Relaxed surfaces of HfTi2MoNb4 (R3m)

Miller indices refer to the conventional cell with roughly a = 4.6 Å, c = 23.0 Å. A slab's termination, or an adsorbate's site, needn't be the most stable one. Unless it was free, the lattice is the bulk crystal's, which may come from another functional.

A (11-20) slab (5 Hf, 5 Mo, 20 Nb and 10 Ti atoms), relaxed in r2SCAN:
40
Lattice="8.0764 0 0 -2.6784 7.5975 0 0 0 24.302" pbc="T T F"
Nb 5.261 4.68 7.48
Hf 5.335 7.546 7.524
Ti 2.719 0.978 7.639
Ti 5.497 1.986 7.624
Nb 2.62 3.784 7.614
Nb -0.174 5.604 7.609
Nb 2.485 6.52 7.647
Mo 0.099 2.899 7.736
Nb 6.578 0.873 9.761
Nb 1.216 1.847 9.833
Nb 3.917 2.799 9.815
Ti 1.347 4.775 9.822
Ti 4.064 5.709 9.752
Mo -1.34 6.635 9.783
Nb 1.283 7.557 9.807
Hf 6.673 3.786 9.867
Ti 2.709 0.929 12.151
Ti 5.412 1.946 12.151
Mo 0.078 2.877 12.151
Nb 2.609 3.757 12.151
Nb 5.058 4.676 12.151
Nb -0.17 5.654 12.151
Nb 2.53 6.608 12.151
Hf 5.335 7.571 12.151
Hf 6.673 3.786 14.435
Nb 6.578 0.873 14.541
Nb 1.216 1.847 14.469
Nb 3.917 2.799 14.487
Ti 1.347 4.775 14.48
Mo -1.34 6.635 14.519
Nb 1.283 7.557 14.495
Ti 4.064 5.709 14.55
Mo 0.099 2.899 16.566
Ti 2.719 0.978 16.663
Ti 5.497 1.986 16.678
Nb 2.62 3.784 16.688
Nb -0.174 5.604 16.693
Nb 2.485 6.52 16.655
Nb 5.261 4.68 16.822
Hf 5.335 7.546 16.778

A (01-18) slab (5 Hf, 5 Mo, 20 Nb and 10 Ti atoms), relaxed in r2SCAN with the first 8 atoms held:
40
Lattice="4.651 0 0 0 13.1677 0 0 0 24.5699" pbc="T T F"
Nb 0 1.55 12.16
Nb 2.325 6.532 12.222
Nb 0 11.469 12.221
Hf 2.325 3.305 12.314
Nb 2.325 9.87 12.288
Ti 2.325 0.081 12.41
Mo 0 5.012 12.401
Ti 0 8.287 12.377
Nb 0 8.2 7.609
Hf 2.325 9.887 7.623
Ti 0 1.659 7.73
Nb 2.325 3.305 7.741
Nb 2.325 13.04 7.699
Nb 0 4.866 7.753
Ti 2.325 6.735 7.817
Mo 0 11.617 7.909
Nb 2.325 1.607 9.845
Nb 2.325 4.894 9.818
Nb 0 9.83 9.895
Nb 0 0.002 9.957
Ti 0 3.321 10.007
Hf 0 6.609 9.994
Mo 2.325 8.304 10.029
Ti 2.325 11.541 9.999
Nb 2.325 11.418 14.549
Hf 0 0.019 14.602
Nb 0 3.254 14.562
Nb 0 6.57 14.628
Nb 2.325 8.202 14.593
Mo 2.325 1.699 14.697
Ti 2.325 4.99 14.716
Ti 0 9.916 14.813
Nb 0 4.838 16.745
Nb 2.325 3.24 16.802
Mo 0 11.626 16.805
Nb 2.325 13.068 16.756
Ti 0 1.729 16.943
Ti 2.325 6.659 16.913
Nb 0 8.058 16.875
Hf 2.325 9.893 16.984

A (0001) slab (2 Hf, 2 Mo, 8 Nb and 4 Ti atoms), relaxed in r2SCAN with the first 6 atoms held:
16
Lattice="4.651 0 0 -2.3255 4.0279 0 0 0 29.0933" pbc="T T F"
Nb 0 2.685 12.147
Ti 0 0 13.331
Nb 2.325 1.343 13.976
Hf 0 2.685 15.117
Mo 0 0 16.176
Nb 2.325 1.343 16.909
Hf 0 0 7.579
Mo 2.325 1.343 8.646
Nb 0 2.685 9.256
Ti 0 0 10.387
Nb 2.325 1.343 11.263
Ti 0 2.685 18.01
Nb 0 0 18.807
Nb 2.325 1.343 19.948
Ti 0 2.685 20.872
Nb 0 0 21.312

A (01-15) slab (4 Hf, 4 Mo, 16 Nb and 8 Ti atoms), relaxed in r2SCAN with the first 12 atoms held:
32
Lattice="4.651 0 0 2.3255 10.153 0 0 0 26.6376" pbc="T T F"
Mo 4.651 6.468 11.297
Hf 2.325 4.786 11.604
Nb 4.651 3.042 11.857
Ti 2.325 1.67 12.437
Nb 2.325 10.047 12.662
Nb 4.651 8.507 13.094
Ti 2.325 6.986 13.544
Nb 4.651 5.243 13.796
Mo 2.325 3.804 14.318
Hf 4.651 2.122 14.626
Nb 2.325 0.379 14.879
Ti 2.325 9.16 15.459
Ti 4.651 2.161 7.753
Nb 2.325 0.325 7.934
Mo 2.325 9.165 8.443
Hf 4.651 7.403 8.576
Nb 2.325 5.585 8.817
Nb 2.325 2.638 9.512
Ti 4.651 4.399 9.471
Nb 4.651 1.024 10.095
Ti 4.651 9.613 10.486
Nb 2.325 7.882 10.754
Nb 4.651 7.425 15.737
Nb 2.325 5.809 16.124
Ti 4.651 4.305 16.528
Nb 2.325 2.572 16.864
Mo 4.651 1.113 17.192
Hf 4.651 9.636 17.685
Nb 2.325 7.859 17.861
Ti 4.651 6.339 18.311
Nb 2.325 4.651 18.528
Nb 4.651 2.932 18.833

A (10-17) slab (5 Hf, 5 Mo, 20 Nb and 10 Ti atoms), relaxed in r2SCAN with the first 13 atoms held:
40
Lattice="4.651 0 0 -2.3255 12.0974 0 0 0 27.2414" pbc="T T F"
Mo 0 5.428 11.709
Nb 2.325 10.269 12.133
Nb 2.325 3 12.572
Nb 0 7.976 12.83
Nb 0 0.805 13.148
Hf 2.325 5.805 13.377
Ti 0 10.781 13.634
Ti 0 3.637 13.919
Mo 2.325 8.557 14.245
Nb 2.325 1.301 14.669
Nb 0 6.129 15.108
Nb 2.325 11.105 15.366
Nb 2.325 3.935 15.684
Nb 0 8.63 7.647
Nb 0 1.688 7.982
Nb 2.325 6.715 8.219
Hf 0 11.585 8.318
Ti 0 4.472 8.618
Ti 2.325 9.435 8.918
Mo 2.325 2.237 9.229
Nb 0 7.099 9.637
Nb 2.325 12.078 9.945
Nb 2.325 4.873 10.249
Nb 0 9.776 10.525
Hf 0 2.686 10.83
Ti 2.325 7.634 11.12
Ti 2.325 0.481 11.409
Hf 0 8.91 15.894
Ti 0 1.761 16.251
Ti 2.325 6.712 16.643
Mo 0 11.652 16.859
Nb 0 4.361 17.183
Nb 2.325 9.335 17.625
Nb 2.325 2.134 17.885
Nb 0 7.033 18.219
Hf 2.325 12.092 18.49
Ti 2.325 4.852 18.686
Ti 0 9.81 18.839
Mo 0 2.804 19.046
Nb 2.325 7.646 19.489
